Relaxed crystal structures

NaFe(SO4)2 (C2/m), relaxed in r2SCAN+U:
{"group": "C2/m", "cell": {"a": 8.02, "b": 5.201, "c": 7.087, "beta": 91.59}, "sites": [["Na", "2a", 0, 0, 0], ["Fe", "2c", 0, 0, 0.5], ["S", "4i", 0.3602, 0, 0.7232], ["O", "4i", 0.2404, 0, 0.5601], ["O", "4i", 0.2828, 0, 0.9039], ["O", "8j", 0.0312, 0.2673, 0.2947]]}

Na3Fe4O8 (R-3m), relaxed in r2SCAN+U:
{"group": "R-3m", "cell": {"a": 5.992, "c": 16.217}, "sites": [["Fe", "3a", 0, 0, 0], ["Fe", "9e", 0.5, 0, 0], ["Na", "9d", 0.5, 0, 0.5], ["O", "6c", 0, 0, 0.2667], ["O", "18h", 0.1601, 0.8399, 0.0642]]}

Na5Fe3O8 (Cmm2), relaxed in r2SCAN+U:
{"group": "Cmm2", "cell": {"a": 8.711, "b": 6.09, "c": 6.426}, "sites": [["Fe", "4c", 0.25, 0.25, 0], ["Fe", "2a", 0, 0, 0.2549], ["Na", "2b", 0, 0.5, 0.2509], ["Na", "4c", 0.25, 0.25, 0.5074], ["Na", "2a", 0, 0, 0.7453], ["Na", "2b", 0, 0.5, 0.7332], ["O", "4e", 0, 0.2248, 0.0316], ["O", "4d", 0.2192, 0, 0.2215], ["O", "4e", 0, 0.2103, 0.4518], ["O", "4d", 0.2592, 0, 0.8082]]}
